Relaxed structures: P42/nmc HfO2(001) on P42/mnm GeO2(100)

5 cells of HfO2(001) on 5 of GeO2(100), with [110] along [01-1]; the film is strained by +4.3% and −4.5% in the plane and +0.7% along its normal. The learned potential PET-MAD placed the film on the substrate, for up to three pairs of terminations. DFT then relaxed up to 6 Å on each side of the interface, with the rest of the substrate held and the rest of the film rigid, and the same atoms of each slab alone.

The interface (40 Ge, 35 Hf and 150 O atoms), relaxed in r2SCAN+rVV10:
225
Lattice="2.8753 4.3996 0 -11.5011 4.3996 0 0 0 50.4" pbc="T T F"
O -2.876 1.603 7.373
O -0.001 1.603 7.373
O -8.627 6.002 7.373
O -5.751 6.002 7.373
O -2.876 6.002 7.373
Ge -4.314 2.125 8.345
Ge -1.438 2.125 8.345
Ge -10.064 6.524 8.345
Ge -7.189 6.524 8.345
Ge -4.314 6.524 8.345
O -5.75 3.203 9.115
O -2.875 3.203 9.115
O 0 3.203 9.115
O -8.626 7.603 9.115
O -5.75 7.603 9.115
O -1.438 0.923 9.729
O -10.064 5.323 9.729
O -7.188 5.323 9.729
O -4.313 5.323 9.729
O -1.438 5.323 9.729
Ge 0 0.002 10.543
Ge -8.626 4.402 10.543
Ge -5.75 4.402 10.543
Ge -2.875 4.402 10.543
Ge 0 4.402 10.543
O -7.188 3.545 11.388
O -4.312 3.545 11.388
O -1.437 3.545 11.388
O 1.438 3.545 11.388
O -7.188 7.944 11.388
O -2.875 1.345 11.895
O 0 1.345 11.895
O -8.626 5.744 11.895
O -5.751 5.744 11.895
O -2.875 5.744 11.895
Ge -4.313 2.2 12.746
Ge -1.438 2.2 12.746
Ge 1.438 2.2 12.746
Ge -7.188 6.599 12.746
Ge -4.313 6.599 12.746
O -5.75 3.055 13.602
O -2.875 3.055 13.602
O 0 3.055 13.602
O -8.626 7.455 13.602
O -5.75 7.455 13.602
O -1.438 0.856 14.09
O -10.063 5.255 14.09
O -7.188 5.255 14.09
O -4.313 5.255 14.09
O -1.438 5.255 14.09
Ge 0 0 14.946
Ge -8.626 4.4 14.946
Ge -5.75 4.4 14.946
Ge -2.875 4.4 14.946
Ge 0 4.4 14.946
O -7.188 3.544 15.802
O -4.313 3.544 15.802
O -1.438 3.544 15.802
O 1.438 3.544 15.802
O -7.188 7.943 15.802
O -2.875 1.344 16.29
O 0 1.344 16.29
O -8.626 5.744 16.29
O -5.751 5.744 16.29
O -2.875 5.744 16.29
Ge -4.313 2.2 17.146
Ge -1.438 2.2 17.146
Ge 1.438 2.2 17.146
Ge -7.188 6.599 17.146
Ge -4.313 6.599 17.146
O -5.75 3.055 18.002
O -2.875 3.055 18.002
O 0 3.055 18.002
O -8.626 7.455 18.002
O -5.75 7.455 18.002
O -1.438 0.856 18.49
O -10.063 5.255 18.49
O -7.188 5.255 18.49
O -4.313 5.255 18.49
O -1.438 5.255 18.49
Ge 0 0 19.346
Ge -8.626 4.4 19.346
Ge -5.75 4.4 19.346
Ge -2.875 4.4 19.346
Ge 0 4.4 19.346
O -4.301 3.549 20.168
O -1.422 3.527 20.208
O 1.432 3.525 20.21
O -7.203 3.558 20.187
O -7.191 7.955 20.211
O -2.883 1.339 20.695
O -0.009 1.303 20.738
O -8.64 5.732 20.708
O -5.755 5.773 20.684
O -2.862 5.751 20.656
Ge -4.316 2.245 21.536
Ge -7.206 6.629 21.527
Ge -4.272 6.628 21.51
Ge -1.465 2.155 21.57
Ge -10.074 6.543 21.581
O -5.727 3.161 22.27
O -2.858 3.09 22.376
O -5.756 7.446 22.42
O -8.68 7.455 22.421
O -0.012 2.965 22.459
O -4.265 5.348 22.84
O -7.191 5.348 22.879
O -1.444 5.339 22.895
O -1.501 0.797 22.966
O -10.031 5.146 23.005
Ge -8.446 4.332 23.698
Ge -0.091 4.338 23.681
Ge -2.907 4.44 23.728
Ge -5.692 4.57 23.717
Ge -8.652 8.695 23.901
O -6.969 3.463 24.432
O -4.377 3.563 24.51
O -1.466 3.659 24.615
O 1.071 3.771 24.983
O -8.135 7.307 25.015
O -0.032 1.164 25.142
O -5.803 5.651 25.163
O -9.07 4.548 25.33
O -2.897 5.495 25.276
O -2.869 2.042 25.82
Hf -5.706 2.895 26.109
Hf -9.809 6.357 26.071
Hf -6.466 6.968 26.434
Hf -1.54 0.887 26.638
Hf -2.399 3.913 26.574
O -7.39 3.261 27.087
O 0.2 1.729 27.422
O -8.223 6.255 27.375
O -4.287 3.656 27.457
O -0.649 4.458 27.477
O -2.755 5.803 27.791
O 1.667 3.696 27.891
O -9.607 4.069 27.928
O -6.022 5.555 28.044
O -2.044 2.383 28.168
Hf -7.774 4.589 28.713
Hf -3.921 1.869 28.855
Hf -0.175 2.913 29.07
Hf -4.341 5.367 29.08
Hf -8.239 7.994 29.138
O -7.235 2.941 29.842
O 0.152 1.024 29.962
O -3.883 3.554 30.022
O -0.287 4.815 30.017
O -7.966 6.194 30.058
O 1.514 3.217 30.546
O -2.556 5.826 30.494
O -9.438 4.052 30.571
O -5.726 5.065 30.648
O -1.541 2.528 30.698
Hf -5.721 3.227 31.593
Hf -2.27 4.107 31.593
Hf 1.18 4.987 31.593
Hf -9.746 5.867 31.593
Hf -6.296 6.747 31.593
O 0.03 1.024 32.615
O -3.995 3.663 32.615
O -0.545 4.543 32.615
O -8.02 6.303 32.615
O -4.57 7.183 32.615
O -1.982 2.344 33.168
O 1.469 3.224 33.168
O -9.457 4.104 33.168
O -6.007 4.984 33.168
O -2.557 5.864 33.168
Hf -3.708 1.906 34.19
Hf -0.258 2.786 34.19
Hf -7.733 4.545 34.19
Hf -4.283 5.425 34.19
Hf -8.308 8.065 34.19
O 0.032 1.027 35.21
O -3.993 3.667 35.21
O -0.543 4.546 35.21
O -8.019 6.306 35.21
O -4.569 7.186 35.21
O -1.982 2.346 35.764
O 1.468 3.226 35.764
O -9.458 4.106 35.764
O -6.008 4.986 35.764
O -2.557 5.866 35.764
Hf -5.721 3.227 36.783
Hf -2.27 4.107 36.783
Hf 1.18 4.987 36.783
Hf -9.746 5.867 36.783
Hf -6.296 6.747 36.783
O 0.031 1.02 37.783
O -3.994 3.66 37.783
O -0.544 4.54 37.783
O -8.019 6.3 37.783
O -4.569 7.18 37.783
O -1.981 2.34 38.425
O 1.469 3.22 38.425
O -9.457 4.099 38.425
O -6.007 4.979 38.425
O -2.556 5.859 38.425
Hf -3.709 1.898 39.413
Hf -0.259 2.778 39.413
Hf -7.735 4.538 39.413
Hf -4.284 5.418 39.413
Hf -8.31 8.058 39.413
O 0.055 1.025 40.376
O -3.97 3.664 40.376
O -0.52 4.544 40.376
O -7.996 6.304 40.376
O -4.545 7.184 40.376
O -1.949 2.352 41.143
O 1.502 3.232 41.143
O -9.424 4.112 41.143
O -5.974 4.992 41.143
O -2.524 5.872 41.143
Hf -5.689 3.232 42.068
Hf -2.239 4.112 42.068
Hf 1.212 4.992 42.068
Hf -9.714 5.872 42.068
Hf -6.264 6.752 42.068
O 0.061 1.036 43.009
O -3.964 3.676 43.009
O -0.514 4.556 43.009
O -7.989 6.316 43.009
O -4.539 7.196 43.009

The strained slab of P42/nmc HfO2(001) alone (35 Hf and 70 O atoms), relaxed in r2SCAN+rVV10:
105
Lattice="2.8753 4.3996 0 -11.5011 4.3996 0 0 0 30.72" pbc="T T F"
O -5.383 2.382 6.522
O -1.932 3.261 6.522
O 1.519 4.141 6.521
O -9.405 5.022 6.521
O -5.958 5.901 6.522
Hf -1.695 1.536 7.431
Hf -5.721 4.176 7.431
Hf -2.27 5.056 7.43
Hf -9.745 6.816 7.43
Hf -6.294 7.696 7.43
O 0.081 1.716 8.32
O -7.395 3.473 8.323
O -3.945 4.355 8.32
O -0.494 5.234 8.321
O -7.969 6.997 8.32
O -1.982 2.739 9.253
O 1.469 3.62 9.252
O -9.457 4.502 9.252
O -6.009 5.378 9.253
O -2.557 6.258 9.253
Hf -3.632 1.985 10.187
Hf -0.181 2.865 10.186
Hf -7.658 4.625 10.188
Hf -4.207 5.505 10.185
Hf -8.232 8.146 10.185
O 0.017 1.111 11.151
O -7.459 2.869 11.151
O -4.009 3.752 11.15
O -0.558 4.63 11.151
O -8.032 6.393 11.151
O -2.004 2.409 11.809
O 1.448 3.289 11.809
O -9.474 4.171 11.808
O -6.03 5.048 11.809
O -2.575 5.93 11.809
Hf -1.64 0.666 12.799
Hf -5.665 3.306 12.799
Hf -2.215 4.186 12.799
Hf -9.691 5.946 12.799
Hf -6.24 6.826 12.799
O 0.086 1.103 13.821
O -7.39 2.862 13.821
O -3.939 3.742 13.821
O -0.489 4.622 13.821
O -7.965 6.382 13.821
O -1.926 2.423 14.374
O 1.524 3.303 14.374
O -9.402 4.183 14.374
O -5.952 5.063 14.374
O -2.501 5.943 14.374
Hf -3.652 1.985 15.396
Hf -0.202 2.865 15.396
Hf -7.678 4.625 15.396
Hf -4.227 5.504 15.396
Hf -8.253 8.144 15.396
O 0.087 1.106 16.416
O -7.388 2.866 16.416
O -3.938 3.745 16.416
O -0.488 4.625 16.416
O -7.963 6.385 16.416
O -1.927 2.425 16.97
O 1.524 3.305 16.97
O -9.402 4.185 16.97
O -5.952 5.065 16.97
O -2.502 5.945 16.97
Hf -1.64 0.666 17.989
Hf -5.665 3.306 17.989
Hf -2.215 4.186 17.989
Hf -9.691 5.946 17.989
Hf -6.24 6.826 17.989
O 0.087 1.099 18.989
O -7.389 2.859 18.989
O -3.939 3.739 18.989
O -0.488 4.619 18.989
O -7.964 6.379 18.989
O -1.926 2.419 19.631
O 1.525 3.299 19.631
O -9.401 4.178 19.631
O -5.951 5.058 19.631
O -2.501 5.938 19.631
Hf -3.654 1.977 20.619
Hf -0.204 2.857 20.619
Hf -7.679 4.617 20.619
Hf -4.229 5.497 20.619
Hf -8.254 8.137 20.619
O 0.111 1.104 21.581
O -7.365 2.864 21.581
O -3.915 3.743 21.581
O -0.465 4.623 21.581
O -7.94 6.383 21.581
O -1.893 2.431 22.348
O 1.557 3.311 22.348
O -9.369 4.191 22.348
O -5.919 5.071 22.348
O -2.468 5.951 22.348
Hf -1.608 0.671 23.273
Hf -5.634 3.311 23.273
Hf -2.183 4.191 23.273
Hf -9.659 5.951 23.273
Hf -6.209 6.831 23.273
O 0.117 1.115 24.215
O -7.359 2.875 24.215
O -3.908 3.755 24.215
O -0.458 4.635 24.215
O -7.934 6.395 24.215
